Relaxed structures from a DFT study of an O vacancy near the interface of SiO2 on Si3N4

They can include metastable forms and reference structures, such as a clean host or a free molecule. Learned potentials proposed many of the starting structures, and made any amorphous part.

A periodic cell (H11N81O74Si97, charge +2), relaxed in HSE06:
263
Lattice="11.3 0 0 0 11.3 0 0.0291 0.0511 25.4063" pbc="T T T"
Si 0.928 8.051 0.102
O 6.201 10.063 0.127
O 9.073 5.866 0.317
Si 6.752 8.536 0.257
Si 3.214 9.671 0.332
O 10.349 10.674 0.32
O 4.468 5.465 0.379
N 1.735 6.612 0.43
N 10.624 7.957 0.502
Si 9.54 2.462 0.681
Si 1.134 2.338 0.949
O 10.98 3.172 0.899
N 4.103 8.237 0.861
N 1.619 9.375 0.883
O 2.575 3.138 0.995
Si 6.663 4.295 1.048
N 3.788 11.115 1.063
Si 3.741 4.276 1.28
Si 5.51 10.873 1.304
N 8.1 3.213 1.363
Si 9.984 6.625 1.434
N 5.196 3.454 1.625
N 6.32 0.974 1.697
Si 10.683 0.024 1.812
N 9.323 1.11 1.821
N 6.515 7.873 1.829
N 11.226 5.569 2.035
Si 1.537 6.226 2.049
N 0.772 1.114 2.101
Si 7.775 1.626 2.175
N 2.832 5.146 2.419
N 7.105 5.259 2.432
Si 4.957 8.378 2.421
Si 1.258 9.282 2.615
Si 5.498 2.13 2.729
N 5.162 10.027 2.806
N 10.986 9.974 2.815
N 9.096 7.097 2.886
Si 3.73 11.032 2.866
Si 7.336 6.9 2.959
H 10.218 9.339 2.996
Si 8 3.973 3.107
N 1.415 7.635 3.136
N 7.042 2.539 3.505
Si 11.015 4.637 3.47
H 3.62 6.825 3.541
N 2.357 10.252 3.504
N 4.239 1.305 3.575
N 0.96 3.46 3.632
Si 0.759 1.734 3.796
N 9.563 3.788 3.787
N 4.345 7.493 3.754
Si 2.432 4.306 3.862
H 9.803 1.901 4.099
N 10.525 1.27 4.408
Si 9.627 6.703 4.51
N 11.139 5.999 4.649
N 6.795 7.328 4.575
N 2.373 5.692 4.786
Si 1.315 6.958 4.79
N 1.962 1.17 4.907
N 3.452 3.555 4.993
N 8.384 5.469 5.033
Si 3.519 1.887 5.117
Si 1.901 10.743 5.127
Si 5.22 7.202 5.206
H 7.505 2.404 5.262
Si 9.095 4.009 5.546
N 0.337 10.392 5.66
Si 10.304 0.293 5.759
N 9.232 7.712 5.839
Si 7.758 6.782 5.907
N 8.151 2.674 6.007
Si 3.291 5.004 6.006
N 4.855 5.661 6.045
N 3.093 10.137 6.218
N 8.94 10.648 6.244
N 1.839 7.712 6.266
H 5.573 10.67 6.389
H 10.747 5.197 6.534
N 5.068 8.277 6.574
N 4.196 1.529 6.658
N 10.117 4.448 6.782
Si 3.356 8.527 6.834
Si 9.287 9.047 6.883
Si 4.305 11.123 6.954
N 10.732 0.837 7.295
N 2.276 5.164 7.401
N 7.002 6.524 7.387
Si 0.34 10.613 7.38
Si 5.793 5.245 7.451
Si 7.494 2.469 7.588
N 6.084 3.522 7.632
N 7.703 9.141 7.718
Si 8.001 10.878 7.74
Si 1.835 6.786 7.791
N 6.812 0.85 7.905
Si 6.34 8.117 7.865
N 10.751 9.247 7.933
N 1.628 0.188 8.118
Si 4.69 2.533 8.085
N 0.58 3.149 8.264
Si 10.255 3.801 8.331
N 3.185 7.675 8.347
Si 0.532 1.479 8.402
N 8.946 2.701 8.539
Si 1.958 4.045 8.652
N 4.222 10.831 8.673
N 3.271 3.064 8.864
N 4.916 5.515 8.866
N 0.578 6.93 8.963
Si 5.673 0.347 9.229
N 8.889 11.141 9.18
Si 0.227 8.589 9.31
Si 2.592 10.956 9.417
Si 4.321 6.994 9.462
N 5.642 8.121 9.469
Si 9.42 1.431 9.601
H 5.285 4.959 9.628
N 5.107 1.84 9.689
N 10.229 4.841 9.676
N 1.684 9.537 9.849
N 11.101 1.24 9.96
N 1.725 4.816 10.178
Si 0.265 5.73 10.248
H 9.429 4.748 10.283
N 6.477 10.624 10.284
Si 3.577 2.28 10.409
N 2.419 0.979 10.643
Si 8.062 11.148 10.678
N 10.911 8.669 10.9
Si 5.885 9.119 10.854
N 8.448 1.544 10.984
N 3.883 6.477 11.044
H 8.814 7.02 11.068
Si 0.666 0.836 11.367
Si 2.95 5.006 11.363
Si 1.189 9.194 11.462
N 3.698 3.46 11.696
Si 9.985 7.527 11.794
N 11.189 6.248 11.87
O 7.068 8.725 11.921
N 4.487 9.157 11.911
N 8.725 10.725 12.224
Si 3.781 7.625 12.326
N 0.98 10.662 12.266
N 2.056 8.001 12.393
Si 9.102 1.135 12.493
N 10.803 1.566 12.582
O 2.256 5.404 12.787
O 5.627 4.74 12.915
Si 1.18 6.606 12.95
Si 7.458 9.916 13.004
N 6.112 11.043 13.028
Si 4.571 3.521 13.236
N 9.629 8.157 13.342
Si 4.632 10.23 13.314
H 10.201 8.968 13.55
O 3.29 11.122 13.51
O 5.461 2.233 13.562
O 8.078 1.598 13.684
N 4.664 7.04 13.761
Si 1.731 10.738 13.792
Si 6.025 5.955 13.908
O 7.468 6.75 13.897
Si 6.538 1.125 13.952
Si 0.143 1.867 14.116
O 1.245 3.036 14.133
O 0.867 6.878 14.525
Si 8.423 7.934 14.533
O 0.93 0.543 14.621
O 3.642 3.712 14.592
O 1.561 9.416 14.669
N 7.584 9.434 14.654
N 4.863 9.532 14.896
O 10.303 2.199 15.19
O 6.215 5.144 15.309
Si 4.531 7.905 15.253
Si 2.279 3.267 15.37
O 6.402 0.519 15.467
Si 1.555 8.022 15.461
Si 6.297 10.181 15.625
O 3.066 7.627 15.86
O 9.112 7.761 15.981
O 2.444 1.871 16.234
O 5.649 7.378 16.333
O 1.541 4.357 16.371
Si 6.349 5.947 16.698
Si 10.276 2.004 16.784
O 10.523 5.799 16.83
O 0.808 8.261 16.868
O 8.79 1.55 17.151
Si 9.304 6.773 17.237
O 6.16 9.952 17.24
O 0.107 0.97 17.266
Si 0.252 4.665 17.334
O 7.838 6.069 17.334
Si 1.711 0.906 17.362
O 10.621 3.374 17.537
O 1.966 10.582 17.503
O 5.501 5.085 17.73
Si 1.199 9.264 18.083
Si 8.018 1.755 18.538
O 4.722 2.787 18.457
O 7.329 3.218 18.615
Si 5.849 10.764 18.606
O 6.882 0.669 18.707
O 2.285 1.581 18.725
Si 5.864 3.895 18.737
O 9.655 7.485 18.673
O 4.402 0.164 18.77
O 0.737 5.099 18.808
O 11.086 9.675 18.777
Si 3.839 1.631 19.154
O 2.092 8.395 19.163
Si 9.965 8.809 19.563
O 9.102 1.44 19.699
O 8.552 9.527 19.858
O 6.027 9.845 19.941
O 3.876 6.574 20.135
O 5.832 4.651 20.165
Si 0.764 4.957 20.399
Si 2.523 7.438 20.39
O 3.878 2.063 20.72
O 1.812 3.783 20.768
O 1.356 6.403 20.905
Si 7.336 9.862 20.886
Si 4.876 5.625 21.01
O 10.614 4.603 21.105
O 10.589 8.697 21.087
Si 8.995 0.972 21.235
O 7.676 0.043 21.511
Si 3.15 3.258 21.508
O 2.853 8.395 21.684
O 10.245 11.331 21.683
O 4.009 4.574 21.884
O 9.007 2.413 21.997
O 5.78 6.547 21.963
O 7.143 8.8 22.107
Si 10.766 9.89 22.181
Si 10.037 3.63 22.296
O 1.04 10.091 22.553
O 0.048 2.894 22.846
O 2.738 2.606 22.92
Si 6.735 7.435 22.884
Si 2.18 9.054 22.952
O 8.094 6.625 23.269
O 9.353 4.449 23.527
O 10.06 9.391 23.549
Si 1.398 3.042 23.652
O 1.286 7.798 23.808
O 1.567 4.722 23.925
O 3.536 6.702 23.85
O 3.164 9.64 24.091
Si 8.393 5.455 24.332
Si 2.063 6.199 24.256
N 6.01 7.636 24.45
H 9.345 2.105 24.705
O 1.239 1.933 24.818
O 6.99 4.79 24.918
Si 4.55 7.035 25.112
Si 9.82 9.323 25.135
O 8.328 8.846 25.39

A periodic cell (H11N81O74Si97, charge +1, net moment 1 μB), relaxed in HSE06:
263
Lattice="11.3 0 0 0 11.3 0 0.0291 0.0511 25.4063" pbc="T T T"
O 6.242 10.139 0.125
Si 6.846 8.639 0.234
N 1.73 6.541 0.321
Si 3.191 9.725 0.311
O 10.449 10.622 0.346
O 8.932 5.949 0.362
N 10.66 7.906 0.406
Si 9.585 2.214 0.67
O 4.832 5.805 0.655
N 4.145 8.352 0.826
O 11.086 2.833 0.853
N 1.631 9.316 0.869
Si 6.055 4.78 1.002
Si 1.106 1.878 1.082
N 3.74 11.143 1.083
Si 3.327 3.845 1.18
N 8.277 3.104 1.26
Si 5.469 10.914 1.274
Si 9.957 6.645 1.394
N 4.96 3.482 1.511
N 6.217 1.053 1.562
O 2.494 2.524 1.596
N 9.196 0.874 1.847
N 6.577 7.951 1.8
Si 1.459 6.155 1.935
Si 10.539 11.114 1.926
N 11.15 5.512 1.954
Si 7.708 1.623 2.055
N 2.645 4.96 2.24
N 0.619 0.831 2.279
N 7.009 5.281 2.368
Si 5.001 8.429 2.38
Si 5.418 2.175 2.622
Si 1.258 9.211 2.574
Si 7.971 3.916 2.759
N 5.178 10.069 2.792
Si 7.337 6.908 2.932
N 9.093 7.102 2.876
N 10.921 9.744 2.858
Si 3.717 11.02 2.878
N 1.43 7.55 3.044
H 10.225 9.015 2.957
N 6.958 2.604 3.339
Si 10.927 4.621 3.421
H 3.541 6.957 3.471
N 2.347 10.183 3.508
N 4.242 1.285 3.575
N 0.832 3.424 3.685
N 9.43 3.856 3.697
N 4.366 7.495 3.675
Si 2.345 4.234 3.78
Si 0.656 1.699 3.859
H 9.672 1.891 4.119
N 10.411 1.3 4.465
Si 9.607 6.717 4.516
N 6.776 7.375 4.549
N 11.117 5.996 4.6
N 2.382 5.664 4.655
Si 1.304 6.913 4.697
N 1.924 1.147 4.899
N 3.397 3.529 4.927
Si 3.491 1.868 5.078
N 8.383 5.557 5.073
Si 5.2 7.204 5.149
Si 1.855 10.72 5.101
H 7.328 2.485 5.192
Si 8.975 4.023 5.429
N 0.287 10.419 5.662
Si 10.238 0.307 5.787
N 9.221 7.774 5.825
N 8.005 2.714 5.924
Si 3.262 4.988 5.909
Si 7.738 6.85 5.898
N 4.821 5.661 5.991
N 1.832 7.682 6.177
N 3.037 10.14 6.225
H 10.799 4.998 6.341
N 8.882 10.673 6.264
H 5.516 10.669 6.393
N 5.031 8.274 6.535
N 4.149 1.537 6.646
N 10.122 4.301 6.623
Si 3.323 8.52 6.78
Si 9.259 9.077 6.885
Si 4.25 11.133 6.951
N 10.693 0.845 7.318
N 2.24 5.158 7.321
Si 5.746 5.268 7.41
N 6.956 6.55 7.368
Si 0.318 10.636 7.375
Si 7.433 2.485 7.531
N 6.028 3.543 7.623
Si 1.801 6.782 7.716
N 7.661 9.153 7.725
Si 7.945 10.889 7.741
Si 6.292 8.133 7.84
N 6.761 0.866 7.894
N 10.729 9.274 7.933
N 1.601 0.208 8.123
Si 4.647 2.545 8.064
N 0.554 3.157 8.238
Si 10.22 3.792 8.22
N 3.135 7.682 8.299
Si 0.505 1.494 8.403
N 8.896 2.708 8.476
Si 1.929 4.061 8.599
N 4.185 10.849 8.675
N 4.864 5.544 8.829
N 3.234 3.082 8.85
N 0.558 6.946 8.915
Si 5.633 0.371 9.219
N 8.845 11.161 9.174
Si 0.219 8.599 9.284
Si 4.269 7.019 9.428
Si 2.564 10.973 9.415
N 5.587 8.151 9.45
Si 9.382 1.457 9.563
N 10.198 4.854 9.565
H 5.243 4.986 9.585
N 5.066 1.862 9.681
N 1.67 9.547 9.844
N 11.064 1.27 9.96
N 1.694 4.835 10.13
H 9.346 4.844 10.104
Si 0.225 5.736 10.182
N 6.44 10.653 10.283
Si 3.538 2.301 10.392
N 2.382 0.999 10.645
Si 8.026 11.186 10.668
Si 5.855 9.141 10.837
N 10.89 8.68 10.874
N 8.423 1.583 10.961
N 3.845 6.498 11.021
H 8.784 7.039 11.02
Si 2.908 5.026 11.327
Si 0.63 0.862 11.362
Si 1.158 9.211 11.447
N 3.655 3.482 11.684
N 11.155 6.251 11.819
Si 9.957 7.536 11.75
O 7.046 8.752 11.906
N 4.469 9.171 11.914
N 8.696 10.768 12.216
Si 3.753 7.641 12.311
N 0.941 10.677 12.258
N 2.024 8.017 12.382
Si 9.07 1.181 12.473
N 10.777 1.595 12.592
O 2.213 5.415 12.755
O 5.587 4.746 12.934
Si 1.139 6.618 12.917
Si 7.441 9.94 12.993
N 6.093 11.064 13.025
Si 4.513 3.535 13.232
N 9.6 8.167 13.3
Si 4.623 10.243 13.317
H 10.168 8.983 13.495
O 3.27 11.115 13.501
O 8.03 1.661 13.647
O 5.395 2.241 13.569
N 4.652 7.069 13.749
Si 1.709 10.745 13.775
Si 6.506 1.156 13.937
Si 5.997 5.969 13.912
O 7.447 6.755 13.897
Si 0.097 1.867 14.142
O 1.123 3.102 14.248
O 0.841 6.888 14.502
Si 8.413 7.943 14.512
O 0.957 0.578 14.605
O 3.573 3.728 14.582
N 7.58 9.449 14.646
O 1.516 9.43 14.663
N 4.868 9.568 14.914
O 10.223 2.057 15.218
Si 4.529 7.939 15.241
O 6.173 5.179 15.329
Si 2.239 3.297 15.42
Si 1.54 8.028 15.443
O 6.411 0.551 15.456
Si 6.313 10.214 15.64
O 3.059 7.644 15.821
O 9.141 7.755 15.941
O 2.445 1.891 16.256
O 5.647 7.43 16.33
O 1.569 4.388 16.47
Si 6.339 5.998 16.708
Si 10.277 1.959 16.82
O 10.546 5.822 16.886
O 0.846 8.257 16.878
Si 9.315 6.804 17.231
O 0.143 0.972 17.312
O 8.828 1.499 17.299
O 7.839 6.112 17.317
O 6.239 10.028 17.27
Si 1.747 0.906 17.388
Si 0.245 4.665 17.402
O 10.601 3.376 17.479
O 2.02 10.583 17.498
O 5.487 5.177 17.77
Si 1.263 9.259 18.092
O 4.727 2.827 18.419
Si 8.031 1.861 18.639
O 7.32 3.309 18.553
Si 5.847 3.951 18.735
O 9.65 7.538 18.653
Si 5.931 10.818 18.659
O 4.463 0.188 18.776
O 6.919 0.754 18.833
O 2.33 1.575 18.75
O 11.149 9.689 18.762
O 0.648 5.013 18.921
Si 3.89 1.654 19.151
O 2.151 8.403 19.181
Si 10.023 8.838 19.556
O 8.641 9.615 19.844
O 9.051 1.747 19.886
O 6.132 9.925 20.007
O 5.809 4.633 20.197
O 3.902 6.565 20.172
Si 2.575 7.47 20.445
Si 0.826 4.952 20.51
O 3.973 2.098 20.711
O 1.889 3.768 20.823
O 1.407 6.42 20.909
Si 7.469 9.927 20.929
Si 4.902 5.64 21.065
O 10.669 8.664 21.058
Si 9.183 1.026 21.319
O 10.772 4.57 21.364
O 10.406 11.288 21.445
Si 3.226 3.247 21.545
O 7.855 0.087 21.602
O 2.941 8.421 21.72
O 4.052 4.576 21.97
O 5.823 6.596 21.956
O 7.308 8.788 22.079
Si 10.916 9.907 22.094
O 9.573 2.275 22.293
O 1.186 10.23 22.35
Si 10.32 3.667 22.648
O 2.869 2.485 22.924
Si 6.828 7.45 22.873
Si 2.241 9.177 22.948
O 8.096 6.513 23.265
O 0.436 3.444 23.459
O 10.175 9.523 23.482
O 9.336 4.364 23.721
O 1.293 8.132 23.782
Si 1.79 2.832 24.013
O 3.691 6.617 23.967
O 3.24 9.801 24.068
Si 8.306 5.393 24.422
Si 2.343 5.806 24.354
N 6.109 7.776 24.402
H 9.457 1.782 24.708
O 1.542 1.564 24.951
O 2.654 4.131 24.964
O 6.888 4.777 24.965
Si 4.692 7.19 25.132
Si 9.921 9.322 25.061
O 8.401 8.946 25.303
Si 1.01 8.068 25.38

A periodic cell (H11N81O74Si97), relaxed in HSE06:
263
Lattice="11.3 0 0 0 11.3 0 0.0291 0.0511 25.4063" pbc="T T T"
O 6.295 10.163 0.133
Si 6.864 8.647 0.244
Si 3.203 9.735 0.304
O 10.484 10.612 0.334
O 9.014 5.909 0.356
N 1.791 6.491 0.395
N 10.715 7.883 0.443
Si 9.596 2.262 0.658
O 11.063 2.936 0.844
O 5.02 5.949 0.824
N 4.191 8.383 0.811
N 1.668 9.273 0.882
Si 1.132 2.019 0.999
Si 6.148 4.809 1.065
N 3.76 11.162 1.068
Si 3.433 4.033 1.191
N 8.282 3.124 1.279
Si 5.492 10.935 1.267
O 2.517 2.691 1.446
Si 10.006 6.628 1.413
N 6.24 1.075 1.577
N 5.039 3.556 1.608
N 9.244 0.905 1.827
N 6.621 7.995 1.834
Si 10.612 11.168 1.887
N 11.196 5.523 2.017
Si 1.509 6.177 2.018
Si 7.743 1.628 2.062
N 0.681 0.928 2.211
N 2.725 5.031 2.394
N 7.111 5.304 2.419
Si 5.025 8.447 2.379
Si 5.461 2.213 2.642
Si 1.288 9.221 2.579
Si 8.025 3.914 2.797
N 5.188 10.093 2.791
N 9.141 7.123 2.896
H 10.259 9.099 2.95
N 10.973 9.813 2.856
Si 3.733 11.055 2.86
Si 7.386 6.944 2.95
N 1.442 7.582 3.118
N 7.017 2.59 3.376
Si 10.976 4.624 3.461
H 3.632 6.893 3.458
N 2.372 10.215 3.502
N 4.255 1.325 3.573
N 0.885 3.436 3.725
N 9.483 3.848 3.733
N 4.392 7.515 3.691
Si 0.709 1.711 3.824
Si 2.382 4.265 3.865
H 9.728 1.875 4.091
N 10.467 1.288 4.443
Si 9.644 6.72 4.527
N 6.814 7.388 4.578
N 11.147 5.997 4.652
N 2.392 5.681 4.768
Si 1.324 6.934 4.753
N 1.953 1.154 4.907
N 3.424 3.542 5.01
Si 3.517 1.879 5.091
N 8.422 5.557 5.102
Si 1.89 10.729 5.096
H 7.386 2.475 5.195
Si 5.232 7.218 5.159
Si 9.016 4.023 5.45
N 0.324 10.412 5.668
Si 10.282 0.308 5.772
N 9.255 7.778 5.842
N 8.046 2.71 5.944
Si 7.775 6.851 5.916
Si 3.302 5 5.978
N 4.863 5.675 6.02
N 1.841 7.708 6.239
N 3.067 10.143 6.231
N 8.919 10.68 6.266
H 10.821 5.011 6.363
H 5.551 10.669 6.409
N 5.055 8.28 6.557
N 4.18 1.532 6.664
N 10.154 4.306 6.652
Si 3.346 8.528 6.805
Si 9.287 9.083 6.888
Si 4.279 11.131 6.956
N 10.726 0.848 7.312
N 2.284 5.175 7.391
Si 5.79 5.273 7.427
N 6.998 6.556 7.392
Si 0.348 10.635 7.375
Si 7.463 2.486 7.54
N 6.059 3.543 7.641
N 7.687 9.162 7.728
Si 7.976 10.895 7.737
Si 1.831 6.795 7.758
Si 6.322 8.136 7.846
N 6.79 0.867 7.906
N 10.751 9.28 7.947
N 1.626 0.205 8.133
Si 4.674 2.544 8.073
Si 10.248 3.792 8.24
N 0.582 3.156 8.263
N 3.169 7.693 8.335
Si 0.529 1.492 8.403
N 8.923 2.71 8.495
Si 1.954 4.06 8.633
N 4.211 10.844 8.684
N 4.908 5.54 8.848
N 3.262 3.08 8.871
N 0.584 6.95 8.951
Si 5.659 0.367 9.224
N 8.871 11.161 9.177
Si 0.234 8.604 9.298
Si 4.304 7.012 9.441
Si 2.59 10.968 9.421
N 5.622 8.143 9.461
Si 9.407 1.455 9.571
N 10.222 4.851 9.588
H 5.279 4.978 9.604
N 5.093 1.856 9.695
N 1.687 9.549 9.857
N 11.088 1.262 9.962
H 9.364 4.851 10.118
N 1.706 4.822 10.167
Si 0.247 5.734 10.205
N 6.463 10.649 10.29
Si 3.564 2.292 10.405
N 2.408 0.99 10.657
Si 8.049 11.179 10.668
Si 5.874 9.136 10.838
N 10.906 8.681 10.891
N 8.443 1.575 10.969
N 3.868 6.486 11.031
H 8.806 7.035 11.036
Si 2.93 5.017 11.347
Si 0.653 0.853 11.361
Si 1.178 9.207 11.457
N 3.672 3.471 11.702
N 11.172 6.25 11.841
Si 9.978 7.535 11.766
O 7.059 8.741 11.911
N 4.481 9.164 11.909
N 8.711 10.755 12.219
Si 3.771 7.631 12.313
N 0.958 10.672 12.267
N 2.044 8.012 12.393
Si 9.088 1.167 12.478
N 10.792 1.586 12.586
O 2.239 5.415 12.777
O 5.607 4.732 12.936
Si 1.16 6.615 12.931
Si 7.451 9.931 12.992
N 6.101 11.053 13.025
Si 4.531 3.526 13.246
N 9.614 8.161 13.316
Si 4.625 10.234 13.307
H 10.181 8.978 13.516
O 3.277 11.113 13.509
O 5.416 2.232 13.577
O 8.047 1.637 13.658
N 4.664 7.049 13.75
Si 1.716 10.739 13.786
Si 6.519 1.139 13.942
Si 6.013 5.956 13.915
O 7.461 6.745 13.894
Si 0.12 1.872 14.126
O 1.181 3.078 14.2
O 0.849 6.885 14.511
Si 8.42 7.934 14.518
O 0.94 0.562 14.611
O 3.6 3.717 14.604
N 7.583 9.437 14.642
O 1.529 9.424 14.674
N 4.863 9.543 14.891
O 10.254 2.132 15.191
Si 4.532 7.917 15.239
O 6.198 5.158 15.324
Si 2.249 3.277 15.415
O 6.407 0.529 15.456
Si 1.546 8.021 15.456
Si 6.301 10.191 15.618
O 3.064 7.629 15.827
O 9.129 7.75 15.955
O 2.426 1.864 16.244
O 5.648 7.399 16.324
O 1.545 4.358 16.452
Si 6.343 5.969 16.711
Si 10.251 1.974 16.791
O 10.528 5.796 16.854
O 0.841 8.237 16.884
O 8.764 1.539 17.171
Si 9.314 6.785 17.236
O 6.178 9.967 17.23
O 0.097 0.954 17.27
O 7.839 6.093 17.324
Si 1.702 0.887 17.375
Si 0.231 4.651 17.398
O 10.589 3.359 17.507
O 1.978 10.566 17.501
O 5.49 5.138 17.759
Si 1.235 9.238 18.111
O 4.697 2.799 18.374
Si 7.987 1.789 18.553
O 7.29 3.251 18.591
Si 5.851 10.772 18.604
O 4.397 0.165 18.731
O 6.851 0.701 18.712
O 2.279 1.571 18.728
Si 5.817 3.912 18.742
O 9.662 7.507 18.658
O 11.11 9.679 18.749
O 0.631 5.036 18.901
Si 3.845 1.64 19.118
O 2.112 8.378 19.201
Si 9.982 8.836 19.551
O 9.058 1.503 19.719
O 8.566 9.572 19.774
O 6.041 9.841 19.922
O 5.753 4.61 20.189
O 3.831 6.518 20.244
Si 0.754 4.944 20.504
Si 2.51 7.445 20.489
O 3.942 2.087 20.664
O 1.85 3.79 20.787
O 1.308 6.421 20.918
Si 7.372 9.84 20.851
Si 4.843 5.574 21.112
O 10.593 8.732 21.062
Si 8.979 0.983 21.247
O 10.661 4.537 21.282
Si 3.153 3.192 21.534
O 7.675 11.318 21.495
O 10.247 0.052 21.608
O 2.88 8.427 21.733
O 8.984 2.394 22.047
O 4.028 4.476 21.993
O 5.788 6.511 22.004
O 7.251 8.704 21.999
Si 10.838 9.946 22.14
O 1.119 10.243 22.354
Si 10.056 3.549 22.458
O 2.691 2.346 22.812
Si 6.807 7.402 22.876
O 11.318 2.707 22.985
Si 2.181 9.188 22.966
O 8.101 6.504 23.271
O 10.135 9.47 23.509
Si 1.436 2.78 23.703
O 9.34 4.34 23.679
O 1.271 8.14 23.801
O 1.669 4.386 24.019
O 3.713 6.402 24.1
O 3.213 9.816 24.059
Si 8.345 5.38 24.424
N 6.11 7.797 24.394
H 9.447 1.816 24.702
O 1.426 1.661 24.87
Si 2.662 5.368 24.86
O 6.924 4.795 24.994
Si 4.716 7.171 25.15
Si 9.958 9.285 25.1
Si 1.073 7.986 25.39
O 8.437 8.903 25.358
